Relaxed structures from a DFT study of these cases:
- pseudomorphic Ir on W(110)
- Ir (Fm-3m)

They can include metastable forms and reference structures, such as a clean host or a free molecule. Learned potentials proposed many of the starting structures, and made any amorphous part.

Whole layers (IrW8), relaxed in r2SCAN+rVV10 with the first 2 atoms held:
9
Lattice="2.738 0 0 1.8254 2.5814 0 0 0 37.6" pbc="T T F"
W 0 0 2
W 0.913 1.291 4.236
W 2.738 0.002 6.475
W 3.649 1.295 8.709
W 2.735 0.005 10.951
W 3.646 1.298 13.182
W 2.724 0.015 15.414
W 3.612 1.323 17.662
Ir 2.254 2.281 19.683

Whole layers (IrW8), relaxed in PBEsol with the first 2 atoms held:
9
Lattice="2.7319 0 0 1.8212 2.5756 0 0 0 37.5154" pbc="T T F"
W 0 0 1.996
W 0.911 1.288 4.226
W 0 0 6.458
W 0.911 1.288 8.686
W 0.001 0 10.924
W 3.642 1.289 13.15
W 2.721 0.008 15.376
W 3.606 1.314 17.62
Ir 2.258 2.264 19.639

Whole layers (IrW8), relaxed in rev-vdW-DF2 with the first 2 atoms held:
9
Lattice="2.747 0 0 1.8314 2.5899 0 0 0 37.7237" pbc="T T F"
W 0 0 2.007
W 0.916 1.295 4.249
W 2.746 0.001 6.495
W 3.661 1.296 8.736
W 2.745 0.001 10.987
W 3.659 1.298 13.226
W 2.733 0.01 15.466
W 3.622 1.324 17.721
Ir 2.268 2.278 19.756

Whole layers (IrW8), relaxed in RPBE with the first 2 atoms held:
9
Lattice="2.7691 0 0 1.8461 2.6108 0 0 0 38.0271" pbc="T T F"
W 0 0 2.023
W 0.923 1.305 4.284
W 2.769 0 6.548
W 3.692 1.306 8.806
W 2.768 0.001 11.073
W 3.69 1.308 13.329
W 2.757 0.009 15.586
W 3.653 1.333 17.86
Ir 2.288 2.296 19.904

Whole layers (Ir2W8, net moment 0.7 μB), relaxed in r2SCAN+rVV10 with the first 2 atoms held:
10
Lattice="2.738 0 0 1.8254 2.5814 0 0 0 37.6" pbc="T T F"
W 0 0 2
W 0.913 1.291 4.236
W 2.737 0.001 6.476
W 3.649 1.292 8.709
W 2.737 0.001 10.949
W 3.65 1.292 13.183
W 1.832 2.578 15.419
W 0.927 1.282 17.657
Ir 2.332 0.289 19.748
Ir 1.026 1.212 21.826

Whole layers (Ir2W8, net moment 0.7 μB), relaxed in r2SCAN+rVV10 with the first 2 atoms held:
10
Lattice="2.738 0 0 1.8254 2.5814 0 0 0 37.6" pbc="T T F"
W 0 0 2
W 0.913 1.291 4.236
W 1.826 2.581 6.476
W 0.913 1.29 8.709
W 4.563 2.581 10.949
W 3.649 1.291 13.183
W 2.729 0.005 15.419
W 3.634 1.301 17.657
Ir 2.227 2.295 19.748
Ir 3.533 1.372 21.826

Whole layers (Ir2W8), relaxed in PBEsol with the first 2 atoms held:
10
Lattice="2.7319 0 0 1.8212 2.5756 0 0 0 37.5154" pbc="T T F"
W 0 0 1.995
W 0.911 1.288 4.226
W 1.823 2.575 6.459
W 0.913 1.285 8.686
W 1.826 2.572 10.922
W 0.918 1.282 13.152
W 1.839 2.562 15.381
W 0.94 1.266 17.616
Ir 2.32 0.29 19.707
Ir 1.011 1.218 21.779

Whole layers (Ir2W8), relaxed in rev-vdW-DF2 with the first 2 atoms held:
10
Lattice="2.747 0 0 1.8314 2.5899 0 0 0 37.7237" pbc="T T F"
W 0 0 2.007
W 0.916 1.295 4.249
W 0 0.001 6.495
W 0.916 1.295 8.735
W 0.002 0 10.983
W 0.92 1.294 13.225
W 1.845 2.582 15.466
W 0.94 1.28 17.713
Ir 2.326 0.3 19.816
Ir 1.012 1.231 21.912

Whole layers (Ir2W8), relaxed in RPBE with the first 2 atoms held:
10
Lattice="2.7691 0 0 1.8461 2.6108 0 0 0 38.0271" pbc="T T F"
W 0 0 2.023
W 0.923 1.305 4.284
W 2.769 0.001 6.549
W 3.693 1.307 8.806
W 0.002 0.002 11.072
W 0.927 1.307 13.331
W 1.859 2.606 15.591
W 0.945 1.295 17.856
Ir 2.346 0.305 19.971
Ir 1.025 1.241 22.081

Whole layers (Ir3W8, net moment 0.7 μB), relaxed in r2SCAN+rVV10 with the first 2 atoms held:
11
Lattice="2.738 0 0 1.8254 2.5814 0 0 0 37.6" pbc="T T F"
W 0 0 2
W 0.913 1.291 4.236
W 0 0.001 6.476
W 0.913 1.292 8.709
W 0.001 0.001 10.949
W 0.916 1.291 13.183
W 1.837 2.576 15.416
W 0.933 1.28 17.658
Ir 2.322 0.298 19.75
Ir 1.052 1.198 21.856
Ir 2.393 0.25 23.883

Whole layers (Ir3W8, net moment 0.4 μB), relaxed in r2SCAN+rVV10 with the first 2 atoms held:
11
Lattice="2.738 0 0 1.8254 2.5814 0 0 0 37.6" pbc="T T F"
W 0 0 2
W 0.913 1.291 4.236
W 2.737 0.001 6.476
W 3.649 1.292 8.709
W 2.736 0.001 10.95
W 3.65 1.292 13.184
W 1.833 2.577 15.417
W 0.929 1.279 17.658
Ir 2.309 0.304 19.749
Ir 1.036 1.207 21.863
Ir 2.434 2.148 23.909

Whole layers (Ir3W8), relaxed in PBEsol with the first 2 atoms held:
11
Lattice="2.7319 0 0 1.8212 2.5756 0 0 0 37.5154" pbc="T T F"
W 0 0 1.995
W 0.911 1.288 4.226
W 0 0 6.459
W 0.911 1.288 8.686
W 0.001 0 10.922
W 0.913 1.287 13.151
W 1.834 2.568 15.378
W 0.936 1.27 17.615
Ir 2.296 0.31 19.708
Ir 1.02 1.216 21.82
Ir 2.414 2.153 23.867

Whole layers (Ir3W8), relaxed in rev-vdW-DF2 with the first 2 atoms held:
11
Lattice="2.747 0 0 1.8314 2.5899 0 0 0 37.7237" pbc="T T F"
W 0 0 2.007
W 0.916 1.295 4.249
W 2.747 0 6.495
W 3.662 1.295 8.735
W 2.746 0.001 10.983
W 3.662 1.295 13.224
W 1.841 2.583 15.464
W 0.938 1.279 17.712
Ir 2.302 0.315 19.818
Ir 1.021 1.225 21.95
Ir 2.426 2.165 24.018

Whole layers (Ir3W8), relaxed in RPBE with the first 2 atoms held:
11
Lattice="2.7691 0 0 1.8461 2.6108 0 0 0 38.0271" pbc="T T F"
W 0 0 2.023
W 0.923 1.305 4.284
W 0 0 6.548
W 3.692 1.305 8.806
W 2.768 0 11.072
W 0.923 1.304 13.331
W 1.856 2.603 15.589
W 0.943 1.29 17.855
Ir 2.32 0.317 19.974
Ir 1.032 1.232 22.122
Ir 2.448 2.179 24.202

Whole layers (IrW8), relaxed in r2SCAN+rVV10 with the first 2 atoms held:
9
Lattice="2.738 0 0 1.8254 2.5814 0 0 0 37.6" pbc="T T F"
W 0 0 2
W 0.913 1.291 4.236
W 1.825 2.58 6.474
W 0.914 1.287 8.71
W 1.828 2.575 10.947
W 0.922 1.279 13.179
W 1.833 2.57 15.406
Ir 3.244 1.572 17.544
W 1.93 2.499 19.642

Whole layers (IrW8), relaxed in r2SCAN+rVV10 with the first 2 atoms held:
9
Lattice="2.738 0 0 1.8254 2.5814 0 0 0 37.6" pbc="T T F"
W 0 0 2
W 0.913 1.291 4.236
W 1.826 2.581 6.474
W 3.65 1.291 8.71
W 2.736 0.001 10.947
W 3.642 1.296 13.179
W 2.732 0.003 15.405
Ir 1.32 1.002 17.544
W 2.634 0.073 19.642

Whole layers (IrW8), relaxed in PBEsol with the first 2 atoms held:
9
Lattice="2.7319 0 0 1.8212 2.5756 0 0 0 37.5154" pbc="T T F"
W 0 0 1.996
W 0.911 1.288 4.226
W 1.821 2.575 6.457
W 0.912 1.286 8.687
W 1.825 2.572 10.92
W 0.923 1.278 13.147
W 1.834 2.565 15.37
Ir 3.218 1.586 17.508
W 1.91 2.511 19.605

Whole layers (IrW8), relaxed in rev-vdW-DF2 with the first 2 atoms held:
9
Lattice="2.747 0 0 1.8314 2.5899 0 0 0 37.7237" pbc="T T F"
W 0 0 2.007
W 0.916 1.295 4.249
W 1.831 2.588 6.493
W 0.917 1.291 8.736
W 1.835 2.583 10.981
W 0.928 1.281 13.221
W 1.844 2.574 15.455
Ir 3.234 1.591 17.608
W 1.922 2.518 19.721

Whole layers (IrW8), relaxed in RPBE with the first 2 atoms held:
9
Lattice="2.7691 0 0 1.8461 2.6108 0 0 0 38.0271" pbc="T T F"
W 0 0 2.023
W 0.923 1.305 4.284
W 1.847 2.608 6.547
W 0.927 1.3 8.807
W 1.854 2.601 11.069
W 0.94 1.289 13.326
W 1.864 2.593 15.578
Ir 3.269 1.599 17.747
W 1.948 2.532 19.871
